Relaxed structures from a DFT study of Si on As's site at the Ga core of the 90° Shockley partial in GaAs (F-43m)

They can include metastable forms and reference structures, such as a clean host or a free molecule. Learned potentials proposed many of the starting structures, and made any amorphous part.

The defect in the dipole's cell (As287Ga288Si, charge +3), relaxed in r2SCAN:
576
Lattice="19.6274 -19.6999 0.0151 21.968 19.6999 -0.0305 0 0 16.0337" pbc="T T T"
As 15.68 -13.535 0.012
As 22.62 -13.531 0.008
Ga 17.998 -12.71 0.012
As 10.979 -10.269 0.019
As 17.966 -10.25 0.01
As 24.876 -10.231 0.004
Ga 20.283 -9.433 0.007
As 20.319 -6.974 0.006
As 27.198 -6.978 0.003
Ga 15.693 -6.16 0.007
Ga 29.503 -6.19 0.019
Ga 8.61 -6.135 0.01
Ga 22.636 -6.15 0.003
As 8.538 -3.661 -0.001
As 15.815 -3.695 0.013
As 22.757 -3.69 0
As 29.562 -3.736 0.011
Ga 3.808 -2.888 0.002
Ga 18.179 -2.876 0.004
Ga 25.077 -2.858 -0.006
As 3.433 -0.433 0.033
As 18.492 -0.425 0.026
Ga 1.091 0.42 0.002
Ga 20.835 0.426 0.002
Ga 14.393 0.656 0.016
As 35.449 2.822 0.002
As 21.131 2.872 -0.003
Ga 23.471 3.71 -0.006
Ga 37.759 3.708 -0.013
As 30.6 6.096 0.028
As 16.693 6.186 0
As 23.579 6.163 -0.003
Ga 32.939 6.942 -0.003
Ga 19.001 6.988 -0.006
Ga 25.913 6.973 0
As 12.136 9.429 -0.011
As 19.017 9.433 0
As 25.949 9.434 -0.004
Ga 14.434 10.22 0.025
Ga 21.318 10.259 -0.009
Ga 28.277 10.25 0.008
As 21.278 12.714 -0.013
As 28.256 12.721 -0.011
Ga 16.693 13.469 -0.011
Ga 23.581 13.532 -0.017
As 23.472 15.989 -0.028
Ga 18.854 16.799 -0.023
Ga 30.587 3.612 0.083
As 14.406 12.654 0.068
Ga 31.875 -3.012 0.214
As 32.435 -0.624 0.722
As 34.729 -0.618 1.738
Ga 10.937 0.704 1.799
As 12.186 -3.596 1.926
As 28.788 -0.474 1.945
Ga 24.319 0.429 1.932
As 10.929 3.091 1.908
Ga 6.495 3.764 1.948
As 16.988 -16.818 2.01
Ga 19.288 -15.982 2.013
As 19.17 -13.532 2.012
As 26.046 -13.501 1.997
Ga 14.469 -12.754 2.017
Ga 21.469 -12.708 2.01
As 14.463 -10.271 2.013
As 21.436 -10.256 2.008
As 28.304 -10.242 2
Ga 30.614 -9.493 2.003
Ga 9.811 -9.424 2.026
Ga 16.796 -9.441 2.016
Ga 23.735 -9.427 2.009
As 30.605 -7.071 2.008
As 16.835 -6.97 2.022
As 23.766 -6.977 2.005
As 9.818 -6.933 2.013
Ga 19.171 -6.158 2.011
Ga 26.069 -6.165 2.003
Ga 12.159 -6.087 1.968
As 5.012 -3.7 2.015
As 19.294 -3.696 2.017
As 26.162 -3.712 1.997
Ga 35.109 -3.036 2.006
Ga 7.34 -2.891 2.039
Ga 14.603 -2.869 1.977
Ga 21.635 -2.861 2.001
Ga 28.468 -2.929 2.011
As 6.979 -0.417 2.021
As 21.957 -0.414 1.987
Ga 4.576 0.431 2.008
Ga 17.368 0.423 2.024
Ga 39.282 0.43 1.969
As 4.247 2.879 1.995
As 17.674 2.868 2.003
As 24.629 2.872 1.986
Ga 34.157 3.566 2.006
Ga 20.005 3.698 1.998
Ga 27.007 3.665 1.995
Ga 13.238 3.822 2.023
As 27.083 6.132 1.998
As 34.101 6.065 1.994
As 13.261 6.238 1.996
As 20.113 6.151 2.001
Ga 29.433 6.927 2.038
Ga 8.694 7.034 1.964
Ga 15.573 6.993 2.012
Ga 22.43 6.982 1.999
As 15.578 9.424 2.025
As 22.465 9.438 1.998
As 29.457 9.414 2.012
Ga 17.873 10.243 2.007
Ga 24.782 10.256 1.997
As 17.833 12.688 2.005
As 24.754 12.717 1.99
Ga 20.12 13.522 1.994
Ga 27.071 13.535 1.994
As 20.011 15.976 1.981
Ga 22.291 16.813 1.976
As 21.977 19.271 1.98
Ga 32.892 -6.295 2.115
As 14.952 -0.406 2.088
As 31.709 2.768 2.136
As 32.855 -3.867 2.239
Ga 31.034 0.396 2.45
Si 11.358 -0.395 3.85
As 38.086 -0.431 3.911
Ga 27.642 0.405 3.899
Ga 35.698 0.414 3.876
As 20.45 -16.824 4.014
Ga 22.731 -15.982 4.016
As 15.676 -13.547 4.015
As 22.617 -13.538 4.014
Ga 17.996 -12.719 4.014
Ga 24.9 -12.709 4.012
As 10.978 -10.279 4.026
As 17.968 -10.261 4.013
As 24.864 -10.268 4.01
Ga 27.153 -9.46 4.005
Ga 13.3 -9.409 4.01
Ga 20.284 -9.44 4.011
As 20.323 -6.983 4.008
As 27.155 -7.032 4.007
As 13.316 -6.918 3.996
Ga 29.466 -6.326 4.011
Ga 22.636 -6.154 4.006
Ga 8.644 -6.092 4.023
Ga 15.667 -6.118 4.018
As 29.459 -3.914 3.999
As 36.242 -3.766 4.029
As 22.754 -3.699 4
As 8.651 -3.595 4.018
As 15.746 -3.64 4.024
Ga 3.795 -2.895 4.015
Ga 18.132 -2.861 4.008
Ga 25.069 -2.873 3.995
Ga 11.059 -2.78 3.969
As 3.478 -0.432 4.007
As 18.434 -0.409 4.046
As 25.339 -0.422 3.968
Ga 1.142 0.424 3.992
Ga 20.819 0.424 3.997
As 28.146 2.826 4.022
As 14.258 2.881 4.004
As 21.131 2.869 3.996
As 35.421 2.854 3.994
As 7.614 3.027 4.005
Ga 16.58 3.698 4.015
Ga 23.474 3.699 3.989
Ga 37.757 3.697 3.976
Ga 9.892 3.856 3.981
As 16.67 6.147 4.016
As 23.583 6.158 3.997
As 9.835 6.27 3.98
Ga 32.939 6.928 4.007
Ga 12.139 7.035 4.008
Ga 18.98 6.966 4.006
Ga 25.918 6.972 3.999
As 19.01 9.416 4.006
As 25.957 9.44 3.999
As 12.129 9.456 4.009
Ga 14.442 10.205 4.039
Ga 21.31 10.25 4.003
Ga 28.287 10.263 4.009
As 21.274 12.705 3.998
As 28.282 12.744 3.996
Ga 16.692 13.485 4.017
Ga 23.576 13.525 3.993
As 23.465 15.982 3.983
Ga 18.858 16.818 3.978
Ga 13.74 0.465 4.079
Ga 7.686 0.63 4.06
Ga 30.57 3.604 4.131
As 30.593 6.088 4.072
As 14.424 12.63 4.078
Ga 31.668 -3.04 4.242
As 31.152 -0.638 4.77
As 28.847 -0.621 5.758
Ga 10.764 0.685 5.85
As 34.784 -0.48 5.924
Ga 39.26 0.421 5.923
As 16.967 -16.825 6.013
Ga 19.276 -15.994 6.016
As 19.16 -13.541 6.02
As 26.047 -13.493 6.027
Ga 14.507 -12.711 6.02
Ga 21.462 -12.718 6.021
As 21.428 -10.265 6.017
As 14.482 -10.243 6.01
As 28.305 -10.231 6.012
Ga 30.611 -9.467 6.033
Ga 9.812 -9.426 6.032
Ga 16.81 -9.428 6.013
Ga 23.727 -9.438 6.012
As 16.846 -6.964 6.004
As 23.752 -6.991 6.011
As 30.604 -7.043 6.038
As 9.818 -6.936 6.03
Ga 19.18 -6.153 6.007
Ga 26.054 -6.193 6.011
Ga 12.161 -6.091 6.019
As 5.007 -3.708 6.016
As 19.3 -3.695 5.996
As 26.122 -3.75 6.008
As 12.197 -3.602 6.007
Ga 28.423 -3.024 5.984
Ga 7.331 -2.895 6.002
Ga 21.639 -2.864 5.999
Ga 35.084 -2.942 6.016
Ga 14.595 -2.788 6.05
As 21.95 -0.415 5.99
Ga 4.548 0.434 6.011
Ga 17.255 0.429 6.049
Ga 24.282 0.439 5.982
As 4.245 2.883 6.008
As 17.682 2.865 6.014
As 24.608 2.881 6.001
As 10.958 3.064 6.014
Ga 20.009 3.693 6.001
Ga 26.97 3.692 5.996
Ga 34.238 3.684 6.036
Ga 13.28 3.805 6.023
As 20.118 6.15 6.008
As 34.155 6.145 6.01
As 13.265 6.226 6.008
As 27.07 6.151 6.011
Ga 8.697 7.043 5.997
Ga 15.574 6.993 6.026
Ga 22.434 6.977 6.002
Ga 29.416 6.955 6.048
As 15.582 9.425 6.041
As 22.468 9.435 6.005
As 29.45 9.431 6.022
Ga 17.879 10.235 6.012
Ga 24.785 10.25 6.004
As 17.846 12.677 6.009
As 24.753 12.713 5.998
Ga 20.125 13.533 6
Ga 27.07 13.527 5.998
As 20.015 15.99 5.986
Ga 22.298 16.823 5.986
As 21.994 19.283 5.957
Ga 32.901 -6.282 6.092
As 6.911 -0.426 6.073
As 31.91 2.821 6.15
Ga 6.491 3.774 6.053
As 32.87 -3.851 6.171
As 14.828 -0.322 6.151
Ga 32.555 0.442 6.457
Ga 10.842 -2.858 7.949
As 10.199 -0.433 7.9
As 25.492 -0.417 7.923
Ga 27.891 0.419 7.89
Ga 35.94 0.39 7.879
As 20.44 -16.825 8.02
Ga 22.721 -15.988 8.03
As 15.681 -13.536 8.027
As 22.622 -13.534 8.023
Ga 17.999 -12.711 8.026
Ga 24.896 -12.67 8.023
As 10.979 -10.269 8.04
As 17.967 -10.251 8.02
As 24.876 -10.229 8.017
Ga 13.311 -9.434 8.02
Ga 20.284 -9.433 8.02
Ga 27.172 -9.411 8.013
As 13.349 -6.958 7.999
As 20.319 -6.974 8.015
As 27.196 -6.971 8.018
Ga 8.596 -6.151 8.036
Ga 29.503 -6.189 8.035
Ga 15.694 -6.147 8.01
Ga 22.636 -6.149 8.014
As 36.236 -3.788 8.003
As 8.514 -3.685 8.041
As 15.815 -3.684 7.993
As 22.755 -3.689 8.007
As 29.561 -3.735 8.027
Ga 3.823 -2.876 8.031
Ga 18.177 -2.868 8.004
Ga 25.075 -2.857 8.004
As 18.504 -0.421 7.977
As 38.242 -0.435 7.962
Ga 1.147 0.422 8.009
Ga 20.835 0.427 7.978
As 35.451 2.823 8.018
As 7.638 2.923 8.029
As 21.136 2.872 8.005
As 28.18 2.855 7.978
As 14.375 3.015 8.031
Ga 23.471 3.71 8.004
Ga 37.762 3.708 8.003
Ga 16.657 3.772 8.023
Ga 9.861 3.858 8.037
As 30.599 6.096 8.046
As 16.718 6.202 8.026
As 23.579 6.163 8.011
As 9.837 6.269 7.999
Ga 32.937 6.942 8.016
Ga 12.142 7.025 8.016
Ga 19.015 7.005 8.016
Ga 25.911 6.971 8.016
As 12.136 9.444 8.012
As 19.029 9.448 8.019
As 25.946 9.432 8.014
Ga 14.437 10.227 8.047
Ga 28.272 10.244 8.026
Ga 21.328 10.271 8.01
As 21.288 12.725 8.005
As 28.247 12.712 8.012
Ga 16.695 13.474 8.007
Ga 23.591 13.543 8.003
As 23.486 16.001 7.992
Ga 18.859 16.802 7.994
As 3.52 -0.413 8.055
Ga 7.927 0.473 8.119
Ga 30.585 3.612 8.099
As 14.409 12.66 8.086
Ga 31.874 -3.011 8.231
Ga 13.876 0.636 8.29
As 32.434 -0.623 8.74
Ga 11.687 0.649 9.461
As 34.729 -0.615 9.753
As 12.254 -3.59 9.902
Ga 24.326 0.431 9.935
As 16.992 -16.818 10.025
Ga 19.292 -15.983 10.029
As 19.171 -13.532 10.027
As 26.04 -13.487 10.015
Ga 14.47 -12.754 10.033
Ga 21.47 -12.708 10.027
As 14.465 -10.271 10.029
As 21.435 -10.254 10.023
As 28.297 -10.218 10.016
Ga 30.611 -9.481 10.024
Ga 9.816 -9.411 10.047
Ga 16.798 -9.442 10.027
Ga 23.733 -9.424 10.023
As 30.605 -7.061 10.027
As 16.839 -6.973 10.023
As 23.762 -6.973 10.02
As 9.832 -6.916 10.034
Ga 19.174 -6.157 10.021
Ga 26.065 -6.158 10.018
Ga 12.18 -6.08 9.975
As 5.032 -3.678 10.044
As 19.3 -3.695 10.016
As 26.157 -3.705 10.012
Ga 35.11 -3.032 10.023
Ga 21.639 -2.858 10.009
Ga 28.464 -2.927 10.027
Ga 14.69 -2.823 9.987
As 28.78 -0.472 9.961
As 15.232 -0.409 10.032
As 21.97 -0.41 9.973
Ga 17.517 0.423 10.02
Ga 39.302 0.433 9.978
As 4.233 2.876 10.019
As 17.731 2.876 10.017
As 24.633 2.875 9.998
As 10.983 2.968 9.973
Ga 34.158 3.566 10.023
Ga 20.035 3.71 10.016
Ga 27.008 3.669 10.01
Ga 6.469 3.779 10.002
Ga 13.224 3.863 9.992
As 27.086 6.136 10.014
As 34.101 6.065 10.011
As 20.134 6.161 10.017
As 13.281 6.271 10.028
Ga 15.588 7.011 10.028
Ga 22.443 6.993 10.017
Ga 8.683 7.064 9.987
As 15.589 9.44 10.044
As 22.476 9.449 10.016
As 29.462 9.421 10.03
Ga 17.881 10.255 10.024
Ga 24.791 10.269 10.016
As 17.84 12.699 10.022
As 24.765 12.73 10.011
Ga 20.126 13.531 10.011
Ga 27.082 13.556 10.018
As 20.018 15.984 9.998
Ga 22.299 16.82 9.994
As 22.006 19.28 9.985
Ga 32.892 -6.29 10.133
Ga 7.348 -2.81 10.077
Ga 4.65 0.434 10.081
Ga 29.435 6.933 10.056
As 7.029 -0.348 10.215
As 31.708 2.769 10.152
As 32.856 -3.863 10.257
Ga 31.028 0.397 10.466
As 11.816 -0.372 11.728
Ga 11.188 -2.769 11.95
As 38.092 -0.428 11.918
Ga 27.635 0.407 11.917
Ga 35.702 0.415 11.889
As 20.442 -16.823 12.035
Ga 22.723 -15.984 12.039
As 15.678 -13.546 12.032
As 22.614 -13.537 12.033
Ga 17.997 -12.717 12.03
Ga 24.896 -12.701 12.029
As 10.982 -10.276 12.043
As 17.968 -10.258 12.029
As 24.859 -10.26 12.028
Ga 13.303 -9.406 12.027
Ga 20.285 -9.437 12.027
Ga 27.146 -9.446 12.021
As 20.32 -6.979 12.025
As 27.15 -7.021 12.024
As 13.326 -6.914 12.011
Ga 29.463 -6.321 12.03
Ga 15.683 -6.137 12.027
Ga 22.634 -6.15 12.024
Ga 8.675 -6.026 12.04
As 29.456 -3.91 12.017
As 36.243 -3.762 12.046
As 15.79 -3.669 12.026
As 22.749 -3.693 12.017
As 8.707 -3.507 12.04
Ga 3.794 -2.881 12.035
Ga 18.172 -2.867 12.025
Ga 25.066 -2.868 12.014
As 3.478 -0.421 12.043
As 18.573 -0.424 12.037
As 25.329 -0.416 11.988
Ga 1.148 0.426 12.015
Ga 14.105 0.431 12.002
Ga 20.908 0.427 12.017
As 28.144 2.827 12.039
As 14.309 2.891 11.964
As 21.16 2.877 12.016
As 35.422 2.855 12.01
As 7.577 3.007 12.011
Ga 16.605 3.709 12.007
Ga 23.493 3.709 12.01
Ga 37.76 3.697 11.992
Ga 9.835 3.867 11.957
As 16.692 6.156 12.026
As 23.598 6.168 12.015
As 9.839 6.283 11.97
Ga 32.94 6.93 12.024
Ga 18.994 6.976 12.019
Ga 25.929 6.986 12.017
Ga 12.134 7.054 12.018
As 19.018 9.424 12.022
As 12.13 9.471 12.029
As 25.971 9.455 12.016
Ga 21.317 10.257 12.02
Ga 28.302 10.288 12.025
As 21.278 12.711 12.015
As 28.31 12.776 12.014
Ga 16.694 13.49 12.033
Ga 23.58 13.532 12.011
As 23.467 15.987 12.001
Ga 18.859 16.821 11.993
Ga 30.569 3.605 12.148
As 30.595 6.091 12.088
Ga 14.443 10.213 12.054
As 14.426 12.637 12.095
Ga 31.666 -3.037 12.259
Ga 8.083 0.62 12.284
As 31.148 -0.635 12.787
Ga 10.338 0.69 13.31
As 28.843 -0.62 13.776
As 34.785 -0.48 13.937
Ga 39.25 0.421 13.938
As 10.932 2.99 13.929
Ga 13.212 3.766 13.926
As 16.964 -16.825 14.032
Ga 19.271 -15.991 14.036
As 19.159 -13.538 14.039
As 26.042 -13.486 14.044
Ga 14.508 -12.71 14.037
Ga 21.461 -12.715 14.037
As 21.426 -10.261 14.036
As 14.483 -10.241 14.029
As 28.301 -10.223 14.023
Ga 30.608 -9.463 14.05
Ga 9.817 -9.415 14.045
Ga 16.812 -9.43 14.034
Ga 23.725 -9.436 14.032
As 16.848 -6.967 14.029
As 23.75 -6.988 14.031
As 9.831 -6.919 14.04
Ga 19.181 -6.156 14.031
Ga 26.052 -6.191 14.033
Ga 12.173 -6.077 14.033
As 5.014 -3.705 14.026
As 19.308 -3.697 14.029
As 26.119 -3.748 14.028
As 12.224 -3.578 14.042
Ga 28.421 -3.022 14.003
Ga 21.646 -2.861 14.027
Ga 35.084 -2.941 14.032
Ga 7.323 -2.837 14.022
As 15.092 -0.427 14.044
As 21.965 -0.413 14.042
Ga 17.463 0.43 14.033
Ga 24.293 0.441 14.019
As 4.237 2.885 14.03
As 17.704 2.877 14.018
As 24.614 2.884 14.025
Ga 20.03 3.704 14.019
Ga 26.975 3.696 14.017
Ga 6.484 3.78 14.021
As 34.156 6.144 14.026
As 13.26 6.197 14.003
As 20.127 6.156 14.023
As 27.075 6.156 14.029
Ga 15.563 6.982 14.024
Ga 22.442 6.982 14.02
Ga 8.69 7.052 13.98
As 22.472 9.438 14.021
As 29.456 9.44 14.037
Ga 17.875 10.23 14.025
Ga 24.789 10.255 14.02
As 17.842 12.672 14.025
As 24.757 12.715 14.013
Ga 20.12 13.53 14.016
Ga 27.073 13.535 14.011
As 20.009 15.986 14.003
Ga 22.29 16.822 14.001
As 21.975 19.281 13.968
As 30.603 -7.039 14.056
Ga 32.901 -6.28 14.109
Ga 14.646 -2.877 14.06
As 6.822 -0.41 14.104
Ga 4.518 0.432 14.075
Ga 34.239 3.683 14.052
Ga 29.42 6.962 14.065
As 15.577 9.416 14.054
As 32.869 -3.85 14.187
As 31.91 2.821 14.166
Ga 32.555 0.442 14.471
As 10.469 -0.321 15.706
Ga 27.894 0.419 15.913
Ga 35.937 0.389 15.896
Ga 9.832 3.865 15.909
As 20.437 -16.823 16.042
Ga 22.72 -15.982 16.039
Ga 24.898 -12.671 16.036
Ga 13.309 -9.43 16.037
Ga 27.175 -9.421 16.032
As 13.343 -6.95 16.023
As 36.232 -3.792 16.02
Ga 10.86 -2.786 15.988
As 25.496 -0.418 15.956
As 38.236 -0.437 15.979
Ga 8.034 0.45 16.023
As 7.635 2.9 16.002
As 28.182 2.855 15.998
As 14.292 3.035 16.002
Ga 16.642 3.753 16.021
As 9.832 6.272 15.982
Ga 12.14 7.007 16.006
